Relaxed structures from a DFT study of Zn(Me-amd)(C2H5) adsorbed on Ni(111)

They can include metastable forms and reference structures, such as a clean host or a free molecule. Learned potentials proposed many of the starting structures, and made any amorphous part.

A slab (C6H14N2Ni64Zn, net moment 38.6 μB), relaxed in rev-vdW-DF2 with the first 32 atoms held:
87
Lattice="9.8909 0 0 -4.9455 8.5658 0 0 0 25" pbc="T T F"
Ni 0 0 6
Ni 2.473 0 6
Ni 4.946 0 6
Ni 7.418 0 6
Ni -1.236 2.141 6
Ni 1.236 2.141 6
Ni 3.709 2.141 6
Ni 6.182 2.141 6
Ni -2.473 4.283 6
Ni 0 4.283 6
Ni 2.473 4.283 6
Ni 4.946 4.283 6
Ni -3.709 6.424 6
Ni -1.236 6.424 6
Ni 1.236 6.424 6
Ni 3.709 6.424 6
Ni 0 1.428 8.019
Ni 2.473 1.428 8.019
Ni 4.946 1.428 8.019
Ni 7.418 1.428 8.019
Ni -1.236 3.569 8.019
Ni 1.236 3.569 8.019
Ni 3.709 3.569 8.019
Ni 6.182 3.569 8.019
Ni -2.473 5.71 8.019
Ni 0 5.71 8.019
Ni 2.473 5.71 8.019
Ni 4.946 5.71 8.019
Ni -3.709 7.852 8.019
Ni -1.236 7.852 8.019
Ni 1.236 7.852 8.019
Ni 3.709 7.852 8.019
Ni 1.241 0.712 10.018
Ni 3.707 0.732 10.046
Ni 6.183 0.721 10.036
Ni 8.66 0.713 10.023
Ni 0.008 2.85 10.043
Ni 7.411 2.853 10.032
Ni 1.242 4.988 10.041
Ni 3.696 4.989 10.039
Ni 6.201 4.988 10.007
Ni -2.461 7.124 10.014
Ni -0.002 7.141 10.018
Ni 2.481 7.14 10.022
Ni 4.956 7.127 10.018
Ni 4.92 2.839 10.062
Ni 2.468 2.858 10.057
Ni -1.201 4.97 10.071
Ni 4.952 0 12.018
Ni 7.416 0.017 12.033
Ni 8.619 2.13 12.012
Ni -2.45 4.279 12.033
Ni 4.977 4.323 11.969
Ni -3.695 6.414 12.019
Ni -1.223 6.413 12.02
Ni 1.237 6.489 11.991
Ni 3.733 6.457 12.022
Ni -2.475 8.508 11.985
Ni 4.934 8.542 12.01
Ni 1.187 2.06 12.075
Ni 6.158 2.154 12.063
Ni 2.52 4.372 12.108
Ni 3.65 2.111 12.204
Ni 0.061 4.259 12.17
N 1.382 3.993 13.614
N 2.837 2.131 14.05
C 1.516 2.605 13.975
Zn 4.513 3.458 14.146
H 2.447 0.052 14.445
H 1.272 5.947 14.414
H 4.106 0.619 14.762
C 3.047 0.903 14.83
H -0.481 2.515 14.767
C 1.231 4.907 14.771
H 0.405 0.983 14.906
C 0.504 2.075 14.973
H -2.503 4.341 15.02
H 6.418 5.813 15.061
H 0.269 4.752 15.286
H 2.057 4.745 15.487
C 6.634 4.885 15.615
C 5.374 4.048 15.828
H 2.785 1.069 15.889
H 0.801 2.332 16.008
H 5.596 3.13 16.398
H 4.617 4.609 16.401
H -2.783 5.17 16.572

A slab (C6H14N2Ni64Zn, net moment 39 μB), relaxed in rev-vdW-DF2 with the first 32 atoms held:
87
Lattice="9.8909 0 0 -4.9455 8.5658 0 0 0 25" pbc="T T F"
Ni 0 0 6
Ni 2.473 0 6
Ni 4.946 0 6
Ni 7.418 0 6
Ni -1.236 2.141 6
Ni 1.236 2.141 6
Ni 3.709 2.141 6
Ni 6.182 2.141 6
Ni -2.473 4.283 6
Ni 0 4.283 6
Ni 2.473 4.283 6
Ni 4.946 4.283 6
Ni -3.709 6.424 6
Ni -1.236 6.424 6
Ni 1.236 6.424 6
Ni 3.709 6.424 6
Ni 0 1.428 8.019
Ni 2.473 1.428 8.019
Ni 4.946 1.428 8.019
Ni 7.418 1.428 8.019
Ni -1.236 3.569 8.019
Ni 1.236 3.569 8.019
Ni 3.709 3.569 8.019
Ni 6.182 3.569 8.019
Ni -2.473 5.71 8.019
Ni 0 5.71 8.019
Ni 2.473 5.71 8.019
Ni 4.946 5.71 8.019
Ni -3.709 7.852 8.019
Ni -1.236 7.852 8.019
Ni 1.236 7.852 8.019
Ni 3.709 7.852 8.019
Ni 1.24 0.714 10.021
Ni 3.716 0.709 10.02
Ni 6.187 0.716 10.023
Ni 2.471 2.859 10.019
Ni 4.957 2.854 10.019
Ni 1.238 4.99 10.034
Ni 3.717 4.992 10.024
Ni -2.469 7.134 10.022
Ni 0.008 7.135 10.03
Ni 2.48 7.139 10.027
Ni 4.946 7.132 10.017
Ni 8.654 0.734 10.05
Ni -0.013 2.846 10.053
Ni 7.433 2.859 10.084
Ni -1.247 4.984 10.053
Ni 6.204 4.977 10.057
Ni 2.479 0 12.019
Ni 1.258 2.139 12.011
Ni 3.693 2.128 12.003
Ni 6.163 2.128 12.024
Ni 0.031 4.299 12.016
Ni 2.483 4.283 12.042
Ni 4.93 4.282 12.027
Ni -1.221 6.446 12.007
Ni 1.247 6.427 12.034
Ni 3.709 6.419 12.025
Ni 6.172 6.439 12
Ni -4.933 8.544 11.999
Ni -0.001 8.564 12.036
Ni 2.461 8.551 12.012
Ni -1.222 2.125 12.189
Ni -2.47 4.304 12.205
Zn 4.798 2.835 14.033
N -1.165 2.251 14.09
N -2.229 4.312 14.104
H 9.338 0.253 14.25
H -3.454 6.003 14.274
C -1.55 3.351 14.745
C -0.524 1.178 14.85
C -2.688 5.475 14.864
H 0.539 1.396 15.066
H -1.872 6.195 15.062
H 4.735 0.279 15.754
H 6.387 0.892 15.83
H 8.841 0.969 15.796
H 6.735 5.186 15.82
C 4.854 2.455 15.973
C 5.373 1.039 16.234
C -1.203 3.511 16.207
H 3.829 2.585 16.357
H -0.243 3.033 16.433
H 5.481 3.217 16.462
H -1.126 4.568 16.483
H 7.922 3.048 16.851
H 5.408 0.804 17.313

A slab (C6H14N2Ni64Zn, net moment 38.7 μB), relaxed in rev-vdW-DF2 with the first 32 atoms held:
87
Lattice="9.8909 0 0 -4.9455 8.5658 0 0 0 25" pbc="T T F"
Ni 0 0 6
Ni 2.473 0 6
Ni 4.946 0 6
Ni 7.418 0 6
Ni -1.236 2.141 6
Ni 1.236 2.141 6
Ni 3.709 2.141 6
Ni 6.182 2.141 6
Ni -2.473 4.283 6
Ni 0 4.283 6
Ni 2.473 4.283 6
Ni 4.946 4.283 6
Ni -3.709 6.424 6
Ni -1.236 6.424 6
Ni 1.236 6.424 6
Ni 3.709 6.424 6
Ni 0 1.428 8.019
Ni 2.473 1.428 8.019
Ni 4.946 1.428 8.019
Ni 7.418 1.428 8.019
Ni -1.236 3.569 8.019
Ni 1.236 3.569 8.019
Ni 3.709 3.569 8.019
Ni 6.182 3.569 8.019
Ni -2.473 5.71 8.019
Ni 0 5.71 8.019
Ni 2.473 5.71 8.019
Ni 4.946 5.71 8.019
Ni -3.709 7.852 8.019
Ni -1.236 7.852 8.019
Ni 1.236 7.852 8.019
Ni 3.709 7.852 8.019
Ni 1.238 0.72 10.034
Ni 3.715 0.712 10.022
Ni 6.187 0.711 10.017
Ni 8.652 0.735 10.05
Ni 4.954 2.85 10.039
Ni 2.466 2.853 10.03
Ni -1.25 4.987 10.044
Ni 1.255 4.989 10.006
Ni 6.187 4.989 10.041
Ni -2.464 7.138 10.022
Ni 0.01 7.126 10.018
Ni 2.484 7.126 10.015
Ni 4.943 7.142 10.018
Ni -0.025 2.839 10.062
Ni 7.414 2.86 10.06
Ni 3.743 4.972 10.069
Ni 0.004 0.005 12.019
Ni 2.472 0.014 12.033
Ni 3.675 2.128 12.009
Ni 0.04 4.316 11.969
Ni 2.495 4.278 12.031
Ni 1.253 6.414 12.02
Ni 3.722 6.416 12.02
Ni -3.711 6.492 11.991
Ni -1.213 6.456 12.024
Ni -0.01 8.541 12.008
Ni 2.473 8.514 11.988
Ni 6.136 2.059 12.073
Ni 1.217 2.151 12.053
Ni -2.435 4.381 12.123
Ni 8.599 2.125 12.221
Ni 4.998 4.256 12.155
N 6.287 3.988 13.617
C 6.441 2.596 13.968
N 7.783 2.172 14.064
Zn -0.682 3.715 14.165
H 6.118 5.933 14.428
H 7.478 0.087 14.488
H 4.442 2.439 14.741
H 9.11 0.728 14.804
C 6.07 4.89 14.774
H 1.323 6.054 14.798
H 5.384 0.942 14.899
C 8.04 0.966 14.863
C 5.441 2.037 14.959
H 5.085 4.721 15.239
H -0.269 6.651 15.281
H 6.86 4.73 15.532
C 0.556 5.988 15.59
C 0.085 4.549 15.79
H 7.765 1.136 15.919
H 5.718 2.312 15.995
H 0.923 3.898 16.094
H 0.995 6.411 16.512
H -0.676 4.485 16.586

A slab (C6H14N2Ni64Zn, net moment 38.8 μB), relaxed in rev-vdW-DF2 with the first 32 atoms held:
87
Lattice="9.8909 0 0 -4.9455 8.5658 0 0 0 25" pbc="T T F"
Ni 0 0 6
Ni 2.473 0 6
Ni 4.946 0 6
Ni 7.418 0 6
Ni -1.236 2.141 6
Ni 1.236 2.141 6
Ni 3.709 2.141 6
Ni 6.182 2.141 6
Ni -2.473 4.283 6
Ni 0 4.283 6
Ni 2.473 4.283 6
Ni 4.946 4.283 6
Ni -3.709 6.424 6
Ni -1.236 6.424 6
Ni 1.236 6.424 6
Ni 3.709 6.424 6
Ni 0 1.428 8.019
Ni 2.473 1.428 8.019
Ni 4.946 1.428 8.019
Ni 7.418 1.428 8.019
Ni -1.236 3.569 8.019
Ni 1.236 3.569 8.019
Ni 3.709 3.569 8.019
Ni 6.182 3.569 8.019
Ni -2.473 5.71 8.019
Ni 0 5.71 8.019
Ni 2.473 5.71 8.019
Ni 4.946 5.71 8.019
Ni -3.709 7.852 8.019
Ni -1.236 7.852 8.019
Ni 1.236 7.852 8.019
Ni 3.709 7.852 8.019
Ni 1.24 0.713 10.028
Ni 6.16 0.704 10.043
Ni 8.644 0.717 10.012
Ni 4.939 2.852 10.027
Ni 7.435 2.86 10.008
Ni -1.219 5 10.02
Ni 1.24 4.999 10.025
Ni 3.71 4.99 10.024
Ni 6.199 4.991 10.016
Ni -2.469 7.149 10.04
Ni 2.469 7.134 10.025
Ni 4.947 7.128 10.016
Ni 3.705 0.715 10.072
Ni 0.039 2.839 10.055
Ni 2.491 2.844 10.077
Ni -0.001 7.169 10.073
Ni -1.226 2.137 12.009
Ni 6.251 2.174 11.96
Ni -2.451 4.285 12.032
Ni 0.016 4.255 12.023
Ni 2.469 4.317 12.028
Ni 4.966 4.322 12.005
Ni -1.252 6.403 12.024
Ni 1.231 6.434 12.044
Ni 3.692 6.415 12.031
Ni 6.166 6.387 12.013
Ni 4.868 8.529 11.973
Ni 2.458 8.552 12.008
Ni 3.788 2.222 12.142
Ni -2.559 8.483 12.07
Ni 1.25 2.096 12.155
Ni -0.052 8.56 12.222
N 2.024 1.006 13.617
N 4.407 1.18 13.769
Zn -0.035 5.65 14.032
C 3.17 1.697 14.062
H 0.283 0.003 14.266
H 6.428 1.098 14.339
C 5.512 1.62 14.65
H 5.697 2.706 14.6
C 1.107 0.589 14.702
H 2.015 3.196 15.069
H 3.762 3.508 15.082
H 0.67 1.451 15.232
C 3 2.721 15.155
H -3.299 8.513 15.421
H 5.282 1.338 15.69
C -0.136 5.64 16.01
H 3.082 2.255 16.154
H -0.953 7.66 16.226
H -1.06 5.095 16.262
H 0.71 5.042 16.388
H 0.808 7.572 16.407
C -0.132 7.041 16.623
H -0.246 7.013 17.721

A slab (C6H14N2Ni64Zn, net moment 39 μB), relaxed in rev-vdW-DF2 with the first 32 atoms held:
87
Lattice="9.8909 0 0 -4.9455 8.5658 0 0 0 25" pbc="T T F"
Ni 0 0 6
Ni 2.473 0 6
Ni 4.946 0 6
Ni 7.418 0 6
Ni -1.236 2.141 6
Ni 1.236 2.141 6
Ni 3.709 2.141 6
Ni 6.182 2.141 6
Ni -2.473 4.283 6
Ni 0 4.283 6
Ni 2.473 4.283 6
Ni 4.946 4.283 6
Ni -3.709 6.424 6
Ni -1.236 6.424 6
Ni 1.236 6.424 6
Ni 3.709 6.424 6
Ni 0 1.428 8.019
Ni 2.473 1.428 8.019
Ni 4.946 1.428 8.019
Ni 7.418 1.428 8.019
Ni -1.236 3.569 8.019
Ni 1.236 3.569 8.019
Ni 3.709 3.569 8.019
Ni 6.182 3.569 8.019
Ni -2.473 5.71 8.019
Ni 0 5.71 8.019
Ni 2.473 5.71 8.019
Ni 4.946 5.71 8.019
Ni -3.709 7.852 8.019
Ni -1.236 7.852 8.019
Ni 1.236 7.852 8.019
Ni 3.709 7.852 8.019
Ni 1.242 0.716 10.023
Ni 6.185 0.714 10.021
Ni 8.659 0.714 10.031
Ni 0.007 2.852 10.029
Ni 7.419 2.853 10.018
Ni -1.225 4.994 10.017
Ni 6.176 4.99 10.021
Ni -2.469 7.135 10.026
Ni 0 7.135 10.018
Ni 2.478 7.136 10.024
Ni 4.952 7.131 10.028
Ni 3.711 0.733 10.052
Ni 4.929 2.844 10.058
Ni 2.487 2.858 10.078
Ni 1.257 4.98 10.055
Ni 3.696 4.982 10.054
Ni 7.425 0.003 12.025
Ni 1.211 2.123 12.016
Ni 6.203 2.132 12.02
Ni 8.65 2.139 12.039
Ni -2.453 4.293 12.003
Ni -0.015 4.281 12.017
Ni 4.966 4.298 12.023
Ni -3.701 6.421 12.04
Ni -1.234 6.422 12.02
Ni 1.229 6.444 12.001
Ni 3.724 6.443 12.01
Ni -2.485 8.543 12.005
Ni 0.016 8.549 12
Ni 4.943 8.562 12.029
Ni 3.718 2.121 12.208
Ni 2.471 4.303 12.189
Zn 6.275 3.602 14.023
N 3.489 2.119 14.107
N 2.472 4.203 14.094
H 1.933 6.225 14.22
H 4.671 0.397 14.283
C 2.855 3.106 14.755
C 3.913 0.944 14.868
C 1.93 5.327 14.86
H 3.076 0.245 15.054
H 0.886 5.152 15.176
H 2.546 5.559 15.746
H 4.378 1.216 15.83
H -1.168 3.403 15.878
H -1.668 5.102 15.884
C 6.554 3.687 15.979
C 2.569 2.966 16.232
C -1.901 4.109 16.302
H 6.326 2.693 16.398
H 5.824 4.402 16.393
H 2.305 1.93 16.475
H 1.737 3.607 16.541
H 3.452 3.236 16.834
H -1.719 4.159 17.39

A slab (C6H14N2Ni64Zn, net moment 39.2 μB), relaxed in rev-vdW-DF2 with the first 32 atoms held:
87
Lattice="9.8909 0 0 -4.9455 8.5658 0 0 0 25" pbc="T T F"
Ni 0 0 6
Ni 2.473 0 6
Ni 4.946 0 6
Ni 7.418 0 6
Ni -1.236 2.141 6
Ni 1.236 2.141 6
Ni 3.709 2.141 6
Ni 6.182 2.141 6
Ni -2.473 4.283 6
Ni 0 4.283 6
Ni 2.473 4.283 6
Ni 4.946 4.283 6
Ni -3.709 6.424 6
Ni -1.236 6.424 6
Ni 1.236 6.424 6
Ni 3.709 6.424 6
Ni 0 1.428 8.019
Ni 2.473 1.428 8.019
Ni 4.946 1.428 8.019
Ni 7.418 1.428 8.019
Ni -1.236 3.569 8.019
Ni 1.236 3.569 8.019
Ni 3.709 3.569 8.019
Ni 6.182 3.569 8.019
Ni -2.473 5.71 8.019
Ni 0 5.71 8.019
Ni 2.473 5.71 8.019
Ni 4.946 5.71 8.019
Ni -3.709 7.852 8.019
Ni -1.236 7.852 8.019
Ni 1.236 7.852 8.019
Ni 3.709 7.852 8.019
Ni 1.237 0.709 10.022
Ni 3.712 0.714 10.03
Ni 2.473 2.853 10.026
Ni 4.956 2.852 10.034
Ni -1.233 4.991 10.021
Ni 1.246 4.993 10.017
Ni 3.715 4.998 10.023
Ni 6.185 4.987 10.021
Ni -2.467 7.138 10.021
Ni 0.007 7.136 10.021
Ni 4.947 7.141 10.018
Ni 6.203 0.704 10.054
Ni 8.649 0.716 10.084
Ni -0.012 2.836 10.051
Ni 7.439 2.84 10.057
Ni 2.482 7.16 10.054
Ni 1.264 2.131 12.01
Ni 3.707 2.143 12.032
Ni 6.155 2.154 12.017
Ni -2.476 4.295 12.015
Ni 0.017 4.295 11.999
Ni 2.483 4.28 12.023
Ni 4.946 4.284 12.041
Ni -3.687 6.411 12.007
Ni -1.234 6.421 12.019
Ni 1.234 6.403 12
Ni 3.723 6.406 12.022
Ni -4.915 8.55 12.025
Ni -2.466 8.557 12.038
Ni -0.023 8.562 12.008
Ni -1.223 2.151 12.19
Ni 2.455 8.552 12.203
Zn 5.03 7.077 14.032
N 7.296 0.168 14.106
N 8.578 2.102 14.097
H 0.148 3.598 14.232
H 1.459 6.845 14.283
C 7.817 1.221 14.753
C -0.636 3.149 14.863
C 1.547 7.777 14.866
H 0.52 8.146 15.049
H -1.323 3.961 15.162
H -0.137 2.745 15.76
H 2.013 7.516 15.831
H -2.57 6.228 15.914
H 6.125 4.923 15.955
C 5.247 6.928 15.992
C 7.531 1.407 16.225
C 6.352 5.928 16.344
H 4.279 6.62 16.42
H -4.411 7.934 16.378
H 6.501 1.108 16.457
H 7.656 2.451 16.528
H 8.205 0.789 16.841
H 6.493 5.835 17.436
